Relaxed structures from a DFT study of Si on In's site at the intrinsic stacking fault on (111) in InP (F-43m)

They can include metastable forms, forms that only their symmetry keeps from distorting, and reference structures, such as a clean host or a free molecule. Many lattices were held, and may come from another functional. Learned potentials proposed many of the starting structures, and made any amorphous part.

A periodic cell with the fault and a point defect at one site (95 In, 96 P and 1 Si atoms, charge +1), relaxed in r2SCAN:
192
Lattice="12.6145 -7.283 0 0 14.566 0 0 0 27.4822" pbc="T T T"
P 6.31 -3.642 2.573
P 10.508 -3.638 2.561
P 0 0 2.565
P 4.206 0.001 2.564
P 8.412 -0.001 2.573
P 2.103 3.642 2.564
P 6.314 3.645 2.561
P 10.511 3.641 2.573
P 0.001 7.286 2.573
P 4.205 7.286 2.573
P 8.409 7.282 2.573
P 2.103 10.919 2.562
In 8.413 -4.857 3.431
In 12.61 -4.851 3.412
In 6.307 -1.213 3.424
In 10.516 -1.214 3.431
In 4.212 2.432 3.411
In 8.408 2.426 3.431
In 2.103 6.069 3.424
In 6.305 6.069 3.431
In 10.514 6.07 3.424
In 0 9.715 3.431
In 4.207 9.715 3.431
In 2.103 13.347 3.412
P 8.419 -4.861 6.016
P 12.608 -4.85 5.993
P 6.31 -1.214 6.005
P 10.523 -1.216 6.015
P 4.215 2.433 5.993
P 8.405 2.422 6.015
P 2.104 6.072 6.005
P 6.3 6.067 6.015
P 10.512 6.069 6.006
P 0 9.721 6.016
P 4.209 9.72 6.015
P 2.104 13.344 5.993
In 2.105 1.215 6.797
In 10.524 -6.076 6.872
In 4.209 -2.415 6.872
In 8.414 -2.428 6.856
In 6.3 1.207 6.872
In 10.514 1.215 6.865
In 0.013 4.852 6.872
In 4.195 4.852 6.871
In 8.409 4.855 6.856
In 2.104 8.501 6.856
In 6.309 8.498 6.865
In 0 12.151 6.872
P 8.409 -2.426 9.436
P 2.104 1.214 9.377
P 10.513 1.214 9.449
P 8.414 4.857 9.435
P 2.104 8.495 9.435
P 6.309 8.497 9.449
P 10.534 -6.079 9.463
P 4.204 -2.404 9.462
P 6.288 1.204 9.462
P 0.02 4.843 9.462
P 4.187 4.843 9.462
P 0.003 12.162 9.463
In 6.307 -3.636 10.3
In 10.511 -3.64 10.283
In 0.049 0.028 10.318
In 4.159 0.028 10.318
In 8.406 0 10.3
In 2.104 3.588 10.318
In 6.311 3.643 10.282
In 10.516 3.647 10.3
In 0.005 7.279 10.299
In 4.203 7.279 10.3
In 8.417 7.283 10.3
In 2.104 10.922 10.283
P 6.267 -3.608 12.884
P 10.491 -3.63 12.864
P 8.359 0.018 12.884
P 6.329 3.653 12.863
P 10.553 3.675 12.884
P 0.009 7.23 12.884
P 4.196 7.23 12.884
P 8.46 7.301 12.884
P 2.103 10.9 12.864
P 0.219 0.126 12.959
P 3.986 0.125 12.959
P 2.102 3.39 12.959
In 8.388 -2.416 13.746
Si 2.102 1.214 13.727
In 10.512 1.213 13.73
In 8.431 4.867 13.746
In 2.102 8.472 13.746
In 6.307 8.496 13.73
In 10.565 -6.032 13.753
In 12.608 -2.492 13.753
In 6.254 1.252 13.753
In 4.211 4.79 13.753
In 0.059 12.164 13.753
In 4.146 12.165 13.754
P 2.102 1.213 16.043
P 10.509 -6.062 16.319
P 8.408 -2.428 16.32
P 12.606 -2.43 16.319
P 6.309 1.221 16.319
P 10.511 1.213 16.307
P 4.212 4.853 16.319
P 8.41 4.855 16.32
P 2.102 8.495 16.32
P 6.307 8.496 16.307
P 0.005 12.131 16.319
P 4.199 12.131 16.319
In 0.009 0.005 17.107
In 4.195 0.004 17.108
In 2.102 3.631 17.108
In 10.506 -3.639 17.191
In 8.415 -0.002 17.177
In 12.612 0.005 17.177
In 6.313 3.644 17.191
In 10.508 3.637 17.177
In 4.206 7.288 17.176
In 8.404 7.281 17.177
In 2.102 10.917 17.191
In 6.31 10.92 17.177
P 0.024 0.014 19.686
P 4.177 0.014 19.687
P 8.404 0.005 19.744
P 12.61 -0.008 19.745
P 2.101 3.61 19.687
P 10.518 3.641 19.745
P 4.207 7.275 19.744
P 8.412 7.288 19.745
P 6.298 10.924 19.745
P 10.506 -3.64 19.755
P 6.309 3.643 19.756
P 2.101 10.919 19.755
In 8.402 -4.852 20.613
In 2.1 -1.213 20.595
In 6.286 -1.203 20.575
In 10.504 -1.211 20.613
In 0 2.426 20.595
In 4.202 2.426 20.595
In 8.414 2.431 20.613
In 2.101 6.045 20.575
In 6.313 6.071 20.613
In 10.53 6.08 20.576
In -0.001 9.702 20.613
In 4.203 9.702 20.613
P 8.405 -4.854 23.183
P 2.101 -1.212 23.168
P 6.294 -1.208 23.154
P 10.507 -1.213 23.183
P 0.001 2.426 23.168
P 4.201 2.426 23.168
P 8.411 2.429 23.183
P 2.101 6.055 23.154
P 6.309 6.07 23.183
P 10.522 6.075 23.155
P -0.001 9.706 23.183
P 4.203 9.707 23.183
In 10.512 -6.068 24.034
In 4.202 -2.427 24.034
In 8.397 -2.421 24.03
In 12.613 -2.43 24.033
In 2.101 1.213 24.036
In 6.305 1.214 24.034
In 10.51 1.214 24.047
In 4.203 4.853 24.033
In 8.42 4.862 24.03
In 2.101 8.483 24.03
In 6.306 8.496 24.047
In 0 12.138 24.034
P 10.512 -6.069 26.61
P 4.204 -2.428 26.61
P 8.403 -2.424 26.608
P 2.102 1.214 26.61
P 6.307 1.214 26.61
P 10.511 1.214 26.621
P -0.001 4.855 26.61
P 4.205 4.855 26.61
P 8.416 4.859 26.608
P 2.102 8.489 26.608
P 6.307 8.497 26.621
P 0 12.138 26.61
In 6.306 -3.641 27.475
In 10.507 -3.638 27.464
In 0 0 27.469
In 4.205 0 27.468
In 8.408 0.001 27.476
In 2.102 3.642 27.468
In 6.312 3.644 27.463
In 10.513 3.642 27.476
In 0 7.282 27.475
In 4.204 7.282 27.476
In 8.411 7.284 27.476
In 2.102 10.919 27.464

A periodic cell with the fault and a point defect at one site (95 In, 96 P and 1 Si atoms, charge +1), relaxed in r2SCAN:
192
Lattice="12.6145 -7.283 0 0 14.566 0 0 0 27.4822" pbc="T T T"
In 6.316 -3.646 0
In 6.3 3.637 0
In 0.001 7.292 0
P 6.326 -3.652 2.584
P 10.512 -3.638 2.575
P 0.001 0 2.567
P 4.209 -0.001 2.575
P 8.41 0 2.562
P 2.104 3.645 2.575
P 6.289 3.631 2.584
P 10.51 3.639 2.575
P 0.001 7.304 2.584
P 4.205 7.283 2.562
P 8.407 7.282 2.575
P 2.106 10.922 2.575
In 2.104 -1.214 3.413
In 6.315 -1.219 3.42
In 10.514 -1.205 3.42
In 0.001 2.429 3.413
In 8.402 2.424 3.42
In 2.102 6.078 3.42
In 6.301 6.064 3.42
In 10.512 6.069 3.413
In 4.214 9.707 3.42
In 8.429 -4.866 3.455
In 4.187 2.417 3.455
In 0.001 9.732 3.455
P 2.113 -1.22 6
P 6.322 -1.222 6.001
P 10.512 -1.197 6.001
P 0.001 2.439 6
P 8.396 2.419 6.001
P 2.103 6.086 6.001
P 6.293 6.061 6.001
P 10.502 6.063 6
P 4.22 9.702 6.001
P 8.449 -4.878 6.052
P 4.167 2.405 6.052
P 0.001 9.755 6.052
In 4.221 -2.437 6.84
In 8.394 4.846 6.84
In 0.001 4.874 6.84
In 10.565 -6.1 6.886
In 8.426 -2.433 6.863
In 2.051 1.184 6.885
In 6.296 1.203 6.863
In 10.509 1.23 6.863
In 4.19 4.851 6.863
In 2.107 8.513 6.863
In 6.32 8.486 6.863
In 0.001 12.199 6.885
P 8.453 -2.458 9.441
P 4.225 -2.439 9.416
P 6.26 1.191 9.441
P 10.517 1.266 9.441
P 4.162 4.825 9.441
P 8.39 4.844 9.416
P 0 4.878 9.416
P 2.098 8.549 9.441
P 6.356 8.475 9.441
P 10.73 -6.195 9.522
P 1.886 1.088 9.522
P 0 12.389 9.522
In 6.33 -3.654 10.297
In 10.572 -3.668 10.312
Si 0 0 10.291
In 4.153 -0.038 10.312
In 8.41 0 10.296
In 2.044 3.615 10.312
In 6.285 3.628 10.297
In 10.506 3.706 10.312
In 8.463 7.245 10.313
In 0.001 7.309 10.296
In 4.206 7.283 10.296
In 2.109 10.989 10.312
P 0 0 12.608
P 6.308 -3.642 12.871
P 10.516 -3.635 12.877
P 4.209 -0.007 12.877
P 8.41 0 12.872
P 2.099 3.648 12.877
P 6.307 3.641 12.871
P 10.504 3.641 12.877
P 0 7.283 12.871
P 4.205 7.283 12.872
P 8.406 7.276 12.877
P 2.11 10.924 12.877
In 10.52 -6.074 13.671
In 4.211 -2.432 13.749
In 8.403 -2.426 13.741
In 2.095 1.209 13.671
In 6.312 1.219 13.741
In 10.514 1.206 13.741
In 0 4.862 13.749
In 4.212 4.857 13.741
In 8.403 4.851 13.749
In 2.1 8.489 13.741
In 6.302 8.502 13.741
In 0 12.146 13.671
P 10.535 -6.082 16.257
P 4.209 -2.43 16.318
P 8.412 -2.43 16.315
P 2.08 1.201 16.257
P 6.305 1.212 16.315
P 10.512 1.217 16.315
P 0 4.86 16.318
P 4.202 4.853 16.315
P 8.406 4.853 16.318
P 2.102 8.5 16.315
P 6.31 8.495 16.315
P 0 12.164 16.257
In 10.516 -3.656 17.154
In 6.312 -3.644 17.179
In 0 0 17.181
In 4.191 0.003 17.154
In 8.41 0 17.177
In 2.099 3.627 17.154
In 6.303 3.639 17.179
In 10.523 3.652 17.154
In 0 7.288 17.179
In 4.205 7.283 17.177
In 8.424 7.287 17.154
In 2.092 10.935 17.154
P 10.512 -3.65 19.73
P 6.306 -3.641 19.749
P 0 0 19.748
P 4.198 0.004 19.73
P 8.41 0 19.748
P 2.103 3.633 19.73
P 6.309 3.642 19.749
P 10.52 3.645 19.73
P 0 7.281 19.749
P 4.205 7.283 19.748
P 8.417 7.287 19.73
P 2.095 10.928 19.73
In 8.41 -4.856 20.604
In 2.105 -1.215 20.606
In 6.301 -1.21 20.6
In 10.512 -1.222 20.6
In 0 2.43 20.606
In 4.204 2.427 20.604
In 8.417 2.431 20.6
In 2.103 6.061 20.6
In 6.314 6.073 20.6
In 10.51 6.068 20.606
In 0 9.711 20.604
In 4.198 9.714 20.6
P 8.41 -4.856 23.178
P 2.104 -1.215 23.182
P 6.304 -1.213 23.177
P 10.513 -1.217 23.177
P 0 2.429 23.182
P 4.205 2.427 23.178
P 8.413 2.43 23.177
P 2.102 6.065 23.177
P 6.311 6.07 23.177
P 10.511 6.068 23.182
P 0 9.711 23.178
P 4.202 9.713 23.177
In 10.512 -6.069 24.039
In 4.206 -2.428 24.045
In 8.408 -2.427 24.034
In 2.103 1.214 24.039
In 6.309 1.215 24.034
In 10.513 1.212 24.034
In 0 4.856 24.045
In 4.207 4.856 24.034
In 8.409 4.855 24.046
In 2.102 8.495 24.034
In 6.306 8.498 24.034
In 0 12.137 24.039
P 10.511 -6.069 26.618
P 4.21 -2.43 26.626
P 8.41 -2.428 26.613
P 2.104 1.214 26.618
P 6.307 1.214 26.613
P 10.513 1.214 26.613
P 0 4.861 26.626
P 4.205 4.855 26.613
P 8.405 4.853 26.626
P 2.102 8.497 26.613
P 6.308 8.497 26.613
P 0 12.137 26.618
In 10.511 -3.64 27.474
In 0 0 27.468
In 4.207 0.001 27.474
In 8.41 0 27.465
In 2.105 3.642 27.474
In 10.513 3.64 27.474
In 4.205 7.283 27.465
In 8.409 7.284 27.474
In 2.103 10.923 27.474

A periodic cell with the fault and a point defect at one site (95 In, 96 P and 1 Si atoms, charge +1), relaxed in r2SCAN:
192
Lattice="12.6145 -7.283 0 0 14.566 0 0 0 27.4822" pbc="T T T"
In 8.41 0 -0.001
In 4.206 7.283 -0.001
P 6.3 -3.638 2.558
P 10.512 -3.642 2.56
P 0.001 0 2.563
P 4.206 0 2.56
P 8.41 0 2.574
P 2.104 3.641 2.56
P 6.315 3.645 2.558
P 10.513 3.641 2.56
P 0 7.274 2.558
P 4.205 7.283 2.574
P 8.41 7.283 2.56
P 2.103 10.924 2.56
In 8.405 -4.852 3.414
In 2.104 -1.215 3.419
In 6.306 -1.214 3.428
In 10.514 -1.216 3.428
In 0.001 2.429 3.419
In 4.211 2.431 3.414
In 8.411 2.429 3.428
In 2.102 6.067 3.428
In 6.31 6.069 3.428
In 10.512 6.068 3.419
In 0.001 9.704 3.414
In 4.204 9.712 3.428
P 8.404 -4.852 5.994
P 2.105 -1.215 5.998
P 6.307 -1.216 6.008
P 10.514 -1.214 6.008
P 0 2.43 5.998
P 4.212 2.431 5.994
P 8.409 2.429 6.008
P 2.101 6.069 6.008
P 6.308 6.067 6.008
P 10.511 6.068 5.998
P 0 9.703 5.994
P 4.206 9.712 6.008
In 10.507 -6.066 6.841
In 2.109 1.217 6.841
In 0 12.132 6.841
In 4.203 -2.427 6.868
In 8.412 -2.428 6.863
In 6.306 1.212 6.863
In 10.512 1.216 6.863
In 0 4.853 6.868
In 4.203 4.855 6.863
In 8.412 4.856 6.868
In 2.104 8.499 6.863
In 6.309 8.495 6.863
P 10.506 -6.065 9.421
P 8.416 -2.43 9.446
P 2.109 1.217 9.421
P 6.303 1.21 9.446
P 10.511 1.22 9.446
P 4.199 4.853 9.446
P 2.104 8.503 9.446
P 6.312 8.492 9.446
P 0 12.131 9.421
P 4.201 -2.426 9.452
P 0 4.851 9.452
P 8.414 4.857 9.452
In 0 0 10.233
In 10.514 -3.652 10.311
In 6.309 -3.642 10.294
In 4.195 0.003 10.311
In 8.41 0 10.301
In 2.101 3.631 10.311
In 6.306 3.641 10.294
In 10.52 3.648 10.311
In 0 7.284 10.294
In 4.205 7.283 10.301
In 8.42 7.286 10.311
In 2.095 10.931 10.311
P 0 0 12.818
P 10.514 -3.666 12.908
P 6.307 -3.642 12.88
P 4.183 0.011 12.908
P 8.41 0 12.89
P 2.101 3.617 12.908
P 6.308 3.641 12.88
P 10.532 3.655 12.908
P 0 7.283 12.88
P 4.205 7.283 12.89
P 8.431 7.294 12.908
P 2.082 10.937 12.908
In 4.205 -2.428 13.729
In 8.411 -2.433 13.74
In 6.302 1.215 13.74
In 10.516 1.217 13.74
In 0 4.855 13.729
In 4.204 4.85 13.74
In 8.409 4.855 13.729
In 2.099 8.5 13.74
In 6.312 8.498 13.74
In 10.56 -6.097 13.762
In 2.054 1.186 13.761
In 0 12.194 13.761
P 8.448 -2.46 16.323
P 4.221 -2.437 16.312
P 6.26 1.197 16.324
P 10.522 1.263 16.324
P 4.167 4.823 16.323
P 8.394 4.846 16.312
P 0 4.874 16.312
P 2.094 8.546 16.324
P 6.355 8.48 16.324
P 10.73 -6.195 16.402
P 1.885 1.088 16.402
P 0 12.39 16.402
In 6.327 -3.652 17.182
In 10.564 -3.671 17.189
Si 0.001 0 17.171
In 4.154 -0.03 17.19
In 8.41 0 17.167
In 2.051 3.612 17.189
In 6.288 3.63 17.182
In 10.513 3.701 17.19
In 0.001 7.305 17.182
In 4.206 7.283 17.167
In 8.462 7.253 17.19
In 2.103 10.984 17.189
P 0 0 19.475
P 10.502 -3.644 19.749
P 4.208 0.009 19.749
P 8.41 0 19.738
P 2.112 3.639 19.749
P 10.519 3.634 19.749
P 4.205 7.283 19.738
P 8.407 7.292 19.749
P 2.096 10.917 19.749
P 6.304 -3.64 19.75
P 6.311 3.643 19.75
P 0 7.279 19.75
In 2.096 -1.21 20.538
In 0 2.42 20.538
In 10.519 6.073 20.539
In 8.401 -4.85 20.621
In 6.312 -1.214 20.609
In 10.51 -1.21 20.609
In 4.215 2.433 20.621
In 8.408 2.423 20.609
In 2.105 6.073 20.609
In 6.303 6.069 20.609
In 0 9.7 20.621
In 4.208 9.706 20.609
P 2.076 -1.198 23.118
P 0 2.396 23.118
P 10.539 6.085 23.119
P 8.407 -4.854 23.187
P 6.304 -1.208 23.177
P 10.51 -1.221 23.177
P 4.209 2.43 23.187
P 8.417 2.428 23.178
P 2.106 6.062 23.177
P 6.312 6.075 23.177
P 0 9.706 23.187
P 4.198 9.711 23.177
In 10.514 -6.07 24.028
In 4.184 -2.416 24.008
In 8.404 -2.425 24.046
In 2.102 1.213 24.028
In 6.314 1.218 24.045
In 10.513 1.207 24.046
In 0.001 4.831 24.008
In 4.212 4.858 24.045
In 8.431 4.867 24.008
In 2.102 8.49 24.045
In 6.302 8.501 24.045
In 0.001 12.14 24.028
P 10.515 -6.071 26.601
P 4.193 -2.421 26.586
P 8.407 -2.426 26.616
P 2.101 1.212 26.601
P 6.311 1.215 26.616
P 10.513 1.21 26.616
P 0.001 4.841 26.587
P 4.209 4.857 26.616
P 8.422 4.862 26.587
P 2.103 8.493 26.616
P 6.305 8.498 26.616
P 0.001 12.141 26.601
In 6.296 -3.635 27.462
In 10.513 -3.643 27.466
In 0.001 0 27.47
In 4.204 0.001 27.466
In 2.104 3.64 27.466
In 6.32 3.648 27.462
In 10.514 3.642 27.466
In 0.001 7.269 27.462
In 8.412 7.284 27.466
In 2.102 10.925 27.466

A periodic cell with the fault and a point defect at one site (95 In, 96 P and 1 Si atoms, charge +1), relaxed in r2SCAN:
192
Lattice="12.6145 -7.283 0 0 14.566 0 0 0 27.4822" pbc="T T T"
In 10.503 -3.636 0.005
In 6.317 3.647 0.005
In 2.103 10.913 0.005
P 0.027 0.015 2.504
P 4.179 0.015 2.504
P 2.103 3.611 2.504
P 10.509 -3.64 2.571
P 8.406 0.005 2.562
P 12.612 -0.006 2.562
P 6.311 3.643 2.571
P 10.519 3.643 2.562
P 4.207 7.277 2.562
P 8.414 7.288 2.562
P 2.103 10.921 2.571
P 6.301 10.925 2.562
In 8.405 -4.851 3.429
In 2.103 -1.212 3.413
In 6.287 -1.202 3.394
In 10.507 -1.211 3.429
In 0.002 2.427 3.413
In 4.204 2.427 3.413
In 8.416 2.431 3.429
In 2.103 6.045 3.394
In 6.314 6.072 3.429
In 10.533 6.081 3.394
In 0.001 9.704 3.429
In 4.205 9.704 3.429
P 8.407 -4.854 6
P 2.103 -1.211 5.986
P 6.297 -1.207 5.972
P 10.51 -1.213 6
P 0.003 2.426 5.986
P 4.202 2.426 5.986
P 8.413 2.429 6
P 2.103 6.056 5.973
P 6.311 6.071 6
P 10.524 6.076 5.973
P 0 9.707 6
P 4.205 9.708 6
In 8.399 -2.421 6.847
In 8.422 4.862 6.847
In 2.103 8.484 6.847
In 10.514 -6.068 6.852
In 4.204 -2.427 6.851
In 2.103 1.214 6.856
In 6.306 1.215 6.851
In 10.513 1.214 6.865
In 0.001 4.854 6.851
In 4.206 4.853 6.851
In 6.308 8.497 6.865
In 0.002 12.139 6.852
P 10.513 -6.07 9.427
P 4.206 -2.427 9.427
P 8.406 -2.426 9.424
P 2.103 1.214 9.43
P 6.308 1.213 9.427
P 10.513 1.214 9.439
P 0.001 4.855 9.427
P 4.205 4.855 9.427
P 8.415 4.858 9.424
P 2.103 8.492 9.424
P 6.308 8.497 9.439
P 0 12.139 9.427
In 6.308 -3.639 10.296
In 10.511 -3.64 10.286
In 0.001 0 10.294
In 4.206 0 10.293
In 8.408 -0.001 10.296
In 2.103 3.642 10.293
In 6.311 3.643 10.285
In 10.513 3.644 10.296
In 0.003 7.282 10.296
In 4.204 7.282 10.296
In 8.413 7.282 10.296
In 2.103 10.922 10.286
P 6.311 -3.638 12.881
P 10.514 -3.642 12.871
P 4.207 -0.001 12.877
P 8.409 -0.004 12.881
P 2.103 3.643 12.877
P 6.307 3.641 12.871
P 10.51 3.645 12.881
P 0.005 7.284 12.881
P 4.201 7.284 12.881
P 8.411 7.279 12.881
P 2.103 10.926 12.871
P -0.001 14.565 12.878
In 10.512 -6.067 13.736
In 8.417 -2.431 13.745
In 12.613 -2.428 13.736
In 2.103 1.214 13.729
In 6.308 1.216 13.736
In 10.512 1.214 13.73
In 4.207 4.854 13.736
In 8.403 4.851 13.745
In 2.103 8.505 13.745
In 6.307 8.497 13.73
In 0.002 12.137 13.736
In 4.204 12.137 13.736
P 4.208 -2.43 16.325
P 8.429 -2.439 16.335
P 2.103 1.214 16.317
P 6.311 1.212 16.324
P 10.513 1.214 16.315
P 8.391 4.844 16.335
P 0 4.859 16.325
P 4.205 4.859 16.324
P 12.611 4.853 16.325
P 2.103 8.519 16.335
P 6.308 8.497 16.315
P 10.509 8.495 16.325
In 10.533 -3.653 17.204
In 6.316 -3.644 17.17
In 0 0 17.162
In 4.206 0 17.161
In 8.417 -0.006 17.17
In 2.103 3.642 17.161
In 6.288 3.63 17.204
In 10.504 3.639 17.17
In 0.002 7.291 17.17
In 4.204 7.291 17.17
In 8.404 7.277 17.17
In 2.103 10.948 17.204
P 4.216 -0.006 19.748
P 2.103 3.654 19.748
P 12.604 7.276 19.748
P 10.552 -3.664 19.8
P 6.322 -3.649 19.751
P 8.423 -0.008 19.751
P 6.268 3.618 19.8
P 10.498 3.634 19.751
P 0.001 7.299 19.751
P 4.205 7.299 19.751
P 8.396 7.275 19.751
P 2.103 10.97 19.8
In 2.103 -1.152 20.633
In 6.323 -1.222 20.594
In 10.528 -1.219 20.61
In 0.054 2.397 20.633
In 4.151 2.397 20.634
In 8.398 2.417 20.61
In 12.612 2.443 20.61
In 2.103 6.087 20.594
In 6.293 6.064 20.61
In 10.497 6.06 20.595
In 4.209 9.726 20.61
In 8.422 9.7 20.61
P 8.457 -4.875 23.189
P 6.323 -1.223 23.172
P 10.552 -1.243 23.189
P 8.363 2.408 23.188
P 6.267 6.039 23.188
P 2.102 6.087 23.172
P 10.496 6.06 23.172
P 0.006 9.761 23.189
P 4.2 9.76 23.189
P 2.103 -0.965 23.271
P 0.217 2.303 23.271
P 3.989 2.303 23.271
In 8.431 -2.439 24.043
Si 2.102 1.213 24.039
In 10.512 1.214 24.037
In 8.389 4.843 24.043
In 2.103 8.52 24.043
In 6.308 8.496 24.037
In 10.565 -6.1 24.058
In 4.205 -2.368 24.057
In 6.256 1.183 24.058
In 0.052 4.826 24.057
In 4.153 4.826 24.058
In 0 12.199 24.058
P 2.103 1.214 26.344
P 10.509 -6.061 26.617
P 8.407 -2.426 26.613
P 12.606 -2.429 26.617
P 6.311 1.222 26.617
P 10.512 1.214 26.608
P 4.214 4.854 26.617
P 8.413 4.857 26.613
P 2.103 8.494 26.613
P 6.308 8.497 26.608
P 0.006 12.131 26.617
P 4.199 12.131 26.617
In 0.007 0.004 27.407
In 4.198 0.004 27.406
In 2.103 3.634 27.407
In 6.312 -3.645 27.476
In 8.415 -0.002 27.476
In 10.509 3.638 27.477
In -0.001 7.288 27.476
In 4.206 7.288 27.476
In 8.405 7.282 27.477

A periodic cell with the fault and a point defect at one site (95 In, 96 P and 1 Si atoms, charge +1), relaxed in r2SCAN:
192
Lattice="12.6145 -7.283 0 0 14.566 0 0 0 27.4822" pbc="T T T"
In 10.565 -3.67 0.009
In 4.153 -0.031 0.009
In 2.05 3.613 0.009
In 10.512 3.702 0.009
In 8.462 7.253 0.009
In 2.104 10.985 0.009
P -0.001 0.001 2.297
P 6.304 -3.639 2.564
P 10.503 -3.641 2.569
P 4.208 0.009 2.569
P 8.409 0.001 2.559
P 2.111 3.642 2.569
P 6.31 3.644 2.564
P 10.517 3.636 2.569
P 0 7.281 2.565
P 4.205 7.284 2.559
P 8.406 7.292 2.569
P 2.097 10.919 2.569
In 8.4 -4.849 3.437
In 2.095 -1.209 3.359
In 6.312 -1.214 3.428
In 10.511 -1.207 3.428
In 0 2.421 3.359
In 4.214 2.434 3.437
In 8.406 2.425 3.429
In 2.104 6.076 3.429
In 6.302 6.069 3.429
In 10.518 6.074 3.359
In 0 9.701 3.437
In 4.209 9.708 3.428
P 2.075 -1.197 5.939
P -0.001 2.399 5.939
P 10.537 6.086 5.939
P 8.406 -4.852 6.003
P 6.303 -1.208 5.996
P 10.509 -1.218 5.996
P 4.207 2.431 6.003
P 8.415 2.43 5.996
P 2.104 6.065 5.997
P 6.31 6.076 5.996
P -0.001 9.709 6.003
P 4.198 9.713 5.996
In 10.513 -6.068 6.847
In 4.184 -2.415 6.828
In 2.1 1.215 6.847
In -0.001 4.834 6.828
In 8.429 4.868 6.828
In -0.001 12.141 6.847
In 8.403 -2.424 6.863
In 6.311 1.219 6.863
In 10.513 1.209 6.863
In 4.21 4.859 6.863
In 2.1 8.492 6.863
In 6.302 8.502 6.863
P 10.514 -6.069 9.419
P 4.193 -2.42 9.406
P 8.407 -2.426 9.433
P 2.099 1.213 9.419
P 6.308 1.216 9.433
P 10.512 1.213 9.433
P -0.001 4.843 9.406
P 4.206 4.857 9.433
P 8.42 4.863 9.406
P 2.101 8.496 9.433
P 6.305 8.499 9.433
P -0.001 12.143 9.419
In 6.296 -3.634 10.284
In 10.512 -3.643 10.29
In -0.001 0.001 10.293
In 4.202 0.002 10.29
In 8.409 0.001 10.298
In 2.101 3.64 10.29
In 6.317 3.649 10.284
In 10.513 3.645 10.29
In -0.001 7.272 10.284
In 4.204 7.284 10.298
In 8.411 7.285 10.29
In 2.1 10.928 10.29
P 6.302 -3.638 12.867
P 10.513 -3.641 12.872
P -0.001 0.001 12.873
P 4.203 -0.001 12.872
P 8.409 0 12.877
P 2.1 3.642 12.872
P 6.311 3.645 12.867
P 10.511 3.644 12.871
P -0.001 7.278 12.867
P 4.204 7.284 12.877
P 8.41 7.282 12.872
P 2.103 10.927 12.871
In 10.511 -6.069 13.734
In 4.204 -2.427 13.742
In 8.407 -2.43 13.731
In 2.102 1.214 13.734
In 6.305 1.217 13.731
In 10.515 1.214 13.73
In -0.001 4.856 13.742
In 4.206 4.853 13.73
In 8.409 4.856 13.742
In 2.099 8.497 13.73
In 6.308 8.5 13.731
In -0.001 12.138 13.734
P 10.511 -6.069 16.319
P 4.209 -2.43 16.328
P 8.41 -2.429 16.315
P 2.103 1.214 16.319
P 6.306 1.215 16.315
P 10.514 1.215 16.315
P 0 4.86 16.328
P 4.205 4.854 16.315
P 8.406 4.853 16.328
P 2.101 8.498 16.315
P 6.309 8.498 16.315
P 0 12.138 16.318
In 6.315 -3.646 17.182
In 10.511 -3.641 17.174
In 0 0 17.169
In 4.206 0.001 17.174
In 8.41 0 17.164
In 2.104 3.642 17.174
In 6.3 3.637 17.182
In 10.513 3.64 17.174
In 0 7.291 17.182
In 4.205 7.283 17.164
In 8.409 7.284 17.174
In 2.102 10.923 17.174
P 8.41 0 19.743
P 4.205 7.283 19.743
P 6.326 -3.653 19.767
P 10.512 -3.638 19.757
P 0 0 19.75
P 4.209 -0.002 19.757
P 2.103 3.645 19.757
P 6.289 3.63 19.767
P 10.509 3.639 19.757
P 0.001 7.304 19.767
P 8.406 7.281 19.757
P 2.106 10.922 19.756
In 8.43 -4.867 20.637
In 2.104 -1.215 20.595
In 6.315 -1.219 20.603
In 10.514 -1.205 20.603
In 0.001 2.429 20.596
In 4.186 2.416 20.637
In 8.402 2.424 20.603
In 2.102 6.077 20.603
In 6.301 6.064 20.603
In 10.511 6.068 20.595
In 0.001 9.733 20.637
In 4.213 9.707 20.603
P 8.45 -4.878 23.234
P 2.114 -1.22 23.183
P 6.321 -1.222 23.184
P 10.513 -1.198 23.184
P 0.001 2.44 23.183
P 4.166 2.405 23.234
P 8.397 2.42 23.184
P 2.103 6.085 23.184
P 6.294 6.061 23.184
P 10.502 6.063 23.183
P 4.219 9.703 23.184
P 0.001 9.756 23.234
In 4.221 -2.437 24.028
In 8.425 -2.433 24.044
In 6.296 1.203 24.044
In 10.51 1.229 24.044
In 8.395 4.846 24.028
In 0.001 4.873 24.028
In 4.191 4.85 24.044
In 2.106 8.512 24.044
In 6.32 8.486 24.044
In 10.566 -6.1 24.069
In 2.05 1.183 24.068
In 0.001 12.2 24.068
P 8.45 -2.457 26.622
P 4.221 -2.437 26.605
P 6.261 1.194 26.622
P 10.518 1.264 26.622
P 4.165 4.826 26.622
P 8.394 4.846 26.606
P 0 4.874 26.606
P 2.097 8.547 26.622
P 6.354 8.478 26.622
P 10.729 -6.194 26.706
P 1.887 1.09 26.706
P 0 12.388 26.706
In 6.328 -3.653 27.477
Si 0.001 0 27.474
In 8.41 0.001 27.471
In 6.287 3.63 27.477
In 0.001 7.307 27.477
In 4.206 7.284 27.471
